Relaxed structures from a DFT study of the reaction Si2H6(g) + H* → Si2H5* + H2(g) (exchange with a surface group; the molecule's Si atom gives one of its own H atoms to the leaving group, and takes the surface's) at a surface Si atom on H-covered Si(111)

They can include metastable forms, forms that only their symmetry keeps from distorting, and reference structures, such as a clean host or a free molecule. Many lattices were held, and may come from another functional. Learned potentials proposed many of the starting structures, and made any amorphous part.

A slab (24 H and 74 Si atoms), relaxed in r2SCAN+rVV10 with the first 27 atoms held:
98
Lattice="11.5311 0 0 -5.7655 9.9862 0 0 0 32.5" pbc="T T F"
H 0 0 6
H 3.844 0 6
H 7.687 0 6
H -1.922 3.329 6
H 1.922 3.329 6
H 5.765 3.329 6
H -3.844 6.657 6
H 0 6.657 6
H 3.844 6.657 6
Si 0 0 7.49
Si 3.844 0 7.49
Si 7.687 0 7.49
Si -1.922 3.329 7.49
Si 1.922 3.329 7.49
Si 5.765 3.329 7.49
Si -3.844 6.657 7.49
Si 0 6.657 7.49
Si 3.844 6.657 7.49
Si 0 2.219 8.275
Si 3.844 2.219 8.275
Si 7.687 2.219 8.275
Si -1.922 5.548 8.275
Si 1.922 5.548 8.275
Si 5.766 5.548 8.275
Si -3.844 8.877 8.275
Si 0 8.877 8.275
Si 3.844 8.877 8.275
Si 0 2.22 10.623
Si 3.843 2.22 10.623
Si 7.687 2.22 10.623
Si -1.922 5.547 10.622
Si 1.922 5.548 10.622
Si 5.764 5.548 10.624
Si -3.843 8.879 10.623
Si 0 8.878 10.622
Si 3.844 8.877 10.623
Si 1.922 1.112 11.408
Si 5.766 1.11 11.407
Si 9.61 1.11 11.406
Si 0 4.438 11.407
Si 3.842 4.438 11.409
Si 7.687 4.439 11.407
Si -1.922 7.766 11.404
Si 1.922 7.767 11.406
Si 5.767 7.768 11.405
Si 1.924 1.111 13.76
Si 5.768 1.109 13.758
Si 9.611 1.109 13.757
Si 0.003 4.437 13.759
Si 3.843 4.437 13.761
Si 7.689 4.438 13.757
Si -1.921 7.764 13.754
Si 1.923 7.767 13.756
Si 5.768 7.766 13.756
Si -1.92 3.328 14.542
Si 5.768 3.329 14.543
Si -3.841 6.656 14.543
Si 0.002 6.657 14.541
Si 3.846 6.657 14.539
Si -5.763 9.985 14.54
Si -1.919 9.982 14.537
Si 1.924 9.985 14.543
Si 1.923 3.328 14.554
Si -1.92 3.328 16.892
Si 1.921 3.329 16.91
Si 5.77 3.33 16.894
Si -3.842 6.657 16.895
Si 0 6.658 16.891
Si 3.846 6.658 16.888
Si -5.764 9.984 16.89
Si -1.92 9.981 16.885
Si 1.923 9.985 16.894
Si 3.85 2.212 17.643
Si -0.003 2.213 17.659
Si 7.691 2.217 17.656
Si -1.919 5.547 17.656
Si 5.766 5.549 17.656
Si 1.925 5.555 17.655
Si -3.842 8.877 17.654
Si 0.001 8.876 17.655
Si 3.846 8.875 17.653
H 3.869 2.186 19.136
H 1.926 5.583 19.149
H -3.84 8.881 19.149
H 3.848 8.872 19.148
H -0.024 2.2 19.153
H 7.696 2.213 19.151
H -1.917 5.546 19.151
H 5.761 5.553 19.151
H -0.005 8.879 19.15
H 1.898 3.449 20.585
H 5.603 3.26 20.865
H 2.58 1.308 21.461
Si 2.565 2.77 21.724
Si 4.734 3.587 22.023
H 4.704 5.062 22.186
H 1.769 3.023 22.953
H 5.328 2.989 23.245

A slab (24 H and 74 Si atoms), relaxed in r2SCAN+rVV10 with the first 27 atoms held:
98
Lattice="11.5311 0 0 -5.7655 9.9862 0 0 0 32.5" pbc="T T F"
H 0 0 6
H 3.844 0 6
H 7.687 0 6
H -1.922 3.329 6
H 1.922 3.329 6
H 5.765 3.329 6
H -3.844 6.657 6
H 0 6.657 6
H 3.844 6.657 6
Si 0 0 7.49
Si 3.844 0 7.49
Si 7.687 0 7.49
Si -1.922 3.329 7.49
Si 1.922 3.329 7.49
Si 5.765 3.329 7.49
Si -3.844 6.657 7.49
Si 0 6.657 7.49
Si 3.844 6.657 7.49
Si 0 2.219 8.275
Si 3.844 2.219 8.275
Si 7.687 2.219 8.275
Si -1.922 5.548 8.275
Si 1.922 5.548 8.275
Si 5.766 5.548 8.275
Si -3.844 8.877 8.275
Si 0 8.877 8.275
Si 3.844 8.877 8.275
Si 0 2.22 10.623
Si 3.845 2.219 10.623
Si 7.687 2.219 10.622
Si -1.921 5.547 10.623
Si 1.922 5.547 10.623
Si 5.765 5.546 10.622
Si -3.842 8.877 10.623
Si 0.001 8.877 10.622
Si 3.843 8.876 10.622
Si 1.923 1.11 11.406
Si 5.767 1.109 11.408
Si 9.61 1.109 11.406
Si 0.001 4.438 11.409
Si 3.844 4.437 11.409
Si 7.688 4.437 11.407
Si -1.92 7.767 11.405
Si 1.922 7.766 11.407
Si 5.767 7.766 11.401
Si 5.77 7.764 13.75
Si 1.924 1.112 13.757
Si 5.768 1.108 13.759
Si 9.609 1.109 13.757
Si 0.002 4.438 13.762
Si 3.845 4.437 13.761
Si 7.688 4.436 13.758
Si -1.917 7.766 13.756
Si 1.924 7.765 13.758
Si 3.845 -0.001 14.54
Si -1.921 3.328 14.543
Si 5.767 3.327 14.547
Si -3.839 6.657 14.535
Si 0.004 6.657 14.548
Si 3.849 6.657 14.538
Si -5.763 9.982 14.531
Si 1.924 9.983 14.545
Si 1.924 3.329 14.551
Si -1.922 3.328 16.894
Si 1.924 3.326 16.906
Si 5.768 3.327 16.9
Si 3.842 6.649 16.887
Si -3.841 6.657 16.883
Si 0.007 6.653 16.901
Si -1.92 9.983 16.889
Si 1.924 9.981 16.897
Si 5.766 9.976 16.878
Si -0.003 2.205 17.641
Si -3.842 8.874 17.647
Si 3.846 2.213 17.661
Si 7.691 2.214 17.658
Si -1.921 5.548 17.654
Si 1.926 5.541 17.682
Si 5.771 5.549 17.651
Si 0 8.875 17.657
Si 3.848 8.868 17.651
H -0.019 2.174 19.134
H -1.932 5.554 19.149
H 5.794 5.56 19.145
H -3.847 8.874 19.142
H 3.861 8.873 19.147
H 3.846 2.207 19.156
H 7.698 2.212 19.153
H -0.015 8.892 19.151
Si 2.052 5.712 20.02
H 3.49 5.648 20.405
H 1.559 7.069 20.389
H 5.914 3.246 21.004
H -0.524 4.068 20.959
H 1.52 2.787 21.132
Si 0.915 4.13 21.311
H 5.684 3.658 21.579
H 1.041 4.52 22.739

A slab (24 H and 74 Si atoms), relaxed in r2SCAN+rVV10 with the first 27 atoms held:
98
Lattice="11.5311 0 0 -5.7655 9.9862 0 0 0 32.5" pbc="T T F"
H 0 0 6
H 3.844 0 6
H 7.687 0 6
H -1.922 3.329 6
H 1.922 3.329 6
H 5.765 3.329 6
H -3.844 6.657 6
H 0 6.657 6
H 3.844 6.657 6
Si 0 0 7.49
Si 3.844 0 7.49
Si 7.687 0 7.49
Si -1.922 3.329 7.49
Si 1.922 3.329 7.49
Si 5.765 3.329 7.49
Si -3.844 6.657 7.49
Si 0 6.657 7.49
Si 3.844 6.657 7.49
Si 0 2.219 8.275
Si 3.844 2.219 8.275
Si 7.687 2.219 8.275
Si -1.922 5.548 8.275
Si 1.922 5.548 8.275
Si 5.766 5.548 8.275
Si -3.844 8.877 8.275
Si 0 8.877 8.275
Si 3.844 8.877 8.275
Si 0 2.218 10.623
Si 3.844 2.219 10.623
Si 7.687 2.218 10.623
Si -1.923 5.546 10.622
Si 1.922 5.547 10.623
Si 5.765 5.547 10.623
Si -3.843 8.875 10.621
Si 0 8.876 10.622
Si 3.843 8.875 10.623
Si 1.922 1.108 11.404
Si 5.766 1.108 11.408
Si 9.609 1.108 11.406
Si 0 4.437 11.407
Si 3.843 4.437 11.408
Si 7.687 4.437 11.408
Si -1.921 7.765 11.405
Si 1.922 7.766 11.407
Si 5.766 7.766 11.404
Si 1.925 1.105 13.754
Si 5.768 1.106 13.759
Si 9.611 1.106 13.757
Si 0.002 4.435 13.759
Si 3.845 4.436 13.759
Si 7.689 4.434 13.759
Si -1.92 7.763 13.756
Si 1.924 7.765 13.758
Si 5.771 7.764 13.754
Si -1.92 3.325 14.543
Si 1.924 3.323 14.542
Si 5.767 3.326 14.544
Si -3.84 6.653 14.542
Si 0.002 6.654 14.543
Si 3.849 6.656 14.539
Si -5.762 9.983 14.539
Si -1.919 9.982 14.541
Si 1.924 9.983 14.545
Si 1.925 3.318 16.893
Si 5.767 3.325 16.896
Si 9.61 3.324 16.893
Si -3.841 6.653 16.892
Si -0.002 6.655 16.894
Si 3.853 6.657 16.888
Si -5.762 9.982 16.888
Si -1.919 9.981 16.89
Si 1.924 9.982 16.897
Si 1.928 5.543 17.626
Si 0 2.213 17.654
Si 3.848 2.211 17.657
Si 7.69 2.215 17.657
Si -1.921 5.541 17.656
Si 5.77 5.544 17.656
Si -3.841 8.873 17.653
Si 0.002 8.873 17.658
Si 3.849 8.874 17.655
H -0.003 2.207 19.149
H 1.935 5.546 19.121
H -3.842 8.874 19.148
H 3.858 8.874 19.15
H 3.849 2.206 19.152
H 7.691 2.217 19.152
H -1.927 5.54 19.151
H 5.768 5.55 19.151
H -0.005 8.881 19.153
H 1.72 3.508 20.911
H 0 6.432 20.929
H 2.086 7.633 20.947
H 3.804 4.71 21.043
Si 1.295 6.584 21.64
Si 2.465 4.549 21.665
H 1.018 7.042 23.026
H 2.65 4.07 23.059

A slab (24 H and 74 Si atoms), relaxed in r2SCAN+rVV10 with the first 27 atoms held:
98
Lattice="11.5311 0 0 -5.7655 9.9862 0 0 0 32.5" pbc="T T F"
H 0 0 6
H 3.844 0 6
H 7.687 0 6
H -1.922 3.329 6
H 1.922 3.329 6
H 5.765 3.329 6
H -3.844 6.657 6
H 0 6.657 6
H 3.844 6.657 6
Si 0 0 7.49
Si 3.844 0 7.49
Si 7.687 0 7.49
Si -1.922 3.329 7.49
Si 1.922 3.329 7.49
Si 5.765 3.329 7.49
Si -3.844 6.657 7.49
Si 0 6.657 7.49
Si 3.844 6.657 7.49
Si 0 2.219 8.275
Si 3.844 2.219 8.275
Si 7.687 2.219 8.275
Si -1.922 5.548 8.275
Si 1.922 5.548 8.275
Si 5.766 5.548 8.275
Si -3.844 8.877 8.275
Si 0 8.877 8.275
Si 3.844 8.877 8.275
Si 0 2.217 10.622
Si 3.844 2.218 10.623
Si 7.686 2.22 10.623
Si -1.924 5.548 10.623
Si 1.922 5.548 10.622
Si 5.765 5.549 10.622
Si -3.844 8.876 10.621
Si -0.001 8.878 10.623
Si 3.844 8.877 10.622
Si 1.923 1.108 11.406
Si 5.766 1.109 11.407
Si 9.609 1.11 11.406
Si -0.001 4.437 11.405
Si 3.844 4.437 11.406
Si 7.686 4.438 11.407
Si -1.921 7.767 11.405
Si 1.922 7.768 11.405
Si 5.765 7.768 11.405
Si 1.922 1.108 13.757
Si 5.766 1.107 13.758
Si 9.608 1.109 13.757
Si -0.001 4.437 13.756
Si 3.842 4.437 13.755
Si 7.686 4.437 13.758
Si -1.923 7.768 13.755
Si 1.922 7.768 13.756
Si 5.767 7.768 13.756
Si 0 -0.001 14.542
Si 3.844 0 14.544
Si 7.688 -0.001 14.543
Si -1.922 3.328 14.542
Si 1.92 3.326 14.539
Si 5.765 3.327 14.542
Si -3.844 6.656 14.544
Si -0.001 6.658 14.537
Si 3.845 6.655 14.538
Si 0 -0.001 16.893
Si 3.844 0.001 16.895
Si -1.922 3.329 16.892
Si 1.922 3.326 16.889
Si 5.765 3.328 16.893
Si -3.843 6.657 16.895
Si -0.003 6.657 16.886
Si 3.846 6.657 16.888
Si 1.922 9.984 16.895
Si 1.921 5.548 17.637
Si 0 2.219 17.654
Si 3.844 2.221 17.657
Si 7.687 2.218 17.655
Si -1.919 5.547 17.656
Si 5.766 5.547 17.654
Si -3.844 8.876 17.655
Si 0 8.874 17.656
Si 3.844 8.874 17.656
H 0.004 2.221 19.149
H 5.763 5.547 19.15
H 1.92 5.557 19.13
H 3.84 2.225 19.153
H 7.688 2.221 19.15
H -1.912 5.548 19.152
H -3.846 8.877 19.151
H 0.001 8.869 19.151
H 3.844 8.867 19.152
H 1.023 4.471 21.441
H 3.372 5.014 21.401
H 1.73 6.774 21.562
Si 2.058 5.388 21.984
Si 2.14 5.243 24.314
H 2.482 3.86 24.731
H 0.825 5.604 24.901
H 3.17 6.168 24.851

A slab (22 H and 74 Si atoms), relaxed in r2SCAN+rVV10 with the first 27 atoms held:
96
Lattice="11.5311 0 0 -5.7655 9.9862 0 0 0 32.5" pbc="T T F"
H 0 0 6
H 3.844 0 6
H 7.687 0 6
H -1.922 3.329 6
H 1.922 3.329 6
H 5.765 3.329 6
H -3.844 6.657 6
H 0 6.657 6
H 3.844 6.657 6
Si 0 0 7.49
Si 3.844 0 7.49
Si 7.687 0 7.49
Si -1.922 3.329 7.49
Si 1.922 3.329 7.49
Si 5.765 3.329 7.49
Si -3.844 6.657 7.49
Si 0 6.657 7.49
Si 3.844 6.657 7.49
Si 0 2.219 8.275
Si 3.844 2.219 8.275
Si 7.687 2.219 8.275
Si -1.922 5.548 8.275
Si 1.922 5.548 8.275
Si 5.766 5.548 8.275
Si -3.844 8.877 8.275
Si 0 8.877 8.275
Si 3.844 8.877 8.275
Si 0.001 2.216 10.623
Si 3.846 2.216 10.622
Si 7.689 2.217 10.622
Si -1.921 5.545 10.624
Si 1.924 5.546 10.622
Si 5.766 5.546 10.622
Si -3.84 8.875 10.622
Si 0.002 8.875 10.622
Si 3.845 8.874 10.622
Si 1.925 1.107 11.406
Si 5.768 1.107 11.406
Si 9.61 1.107 11.406
Si 0.002 4.435 11.408
Si 3.845 4.434 11.406
Si 7.689 4.436 11.404
Si -1.917 7.764 11.405
Si 1.924 7.765 11.407
Si 5.768 7.764 11.4
Si 5.772 7.762 13.749
Si 1.926 1.11 13.757
Si 5.769 1.104 13.756
Si 9.61 1.105 13.757
Si 0.004 4.434 13.76
Si 3.846 4.434 13.757
Si 7.689 4.433 13.755
Si -1.916 7.764 13.755
Si 1.925 7.763 13.758
Si -1.92 3.325 14.54
Si 1.925 3.326 14.55
Si 5.769 3.323 14.541
Si -3.839 6.653 14.534
Si 0.004 6.653 14.545
Si 3.851 6.653 14.536
Si -5.761 9.979 14.53
Si -1.919 9.983 14.538
Si 1.925 9.981 14.544
Si 1.926 3.324 16.905
Si 5.77 3.322 16.892
Si 9.609 3.324 16.889
Si 0.006 6.648 16.898
Si 3.845 6.646 16.885
Si -3.84 6.653 16.882
Si -1.919 9.98 16.887
Si 1.925 9.977 16.897
Si 5.769 9.974 16.877
Si -0.002 2.204 17.639
Si 5.774 5.543 17.647
Si -3.841 8.871 17.647
Si 3.851 8.865 17.65
Si 3.85 2.211 17.657
Si 7.691 2.211 17.655
Si -1.92 5.543 17.651
Si 1.928 5.541 17.681
Si 0 8.87 17.656
H -0.018 2.175 19.131
H -1.93 5.55 19.147
H 5.797 5.546 19.141
H -3.847 8.871 19.142
H 3.864 8.868 19.145
H 3.855 2.208 19.153
H 7.694 2.218 19.151
H -0.015 8.886 19.151
Si 2.055 5.721 20.018
H 3.493 5.652 20.405
H 1.568 7.08 20.384
H -0.528 4.09 20.962
H 1.51 2.799 21.123
Si 0.912 4.144 21.311
H 1.044 4.525 22.741
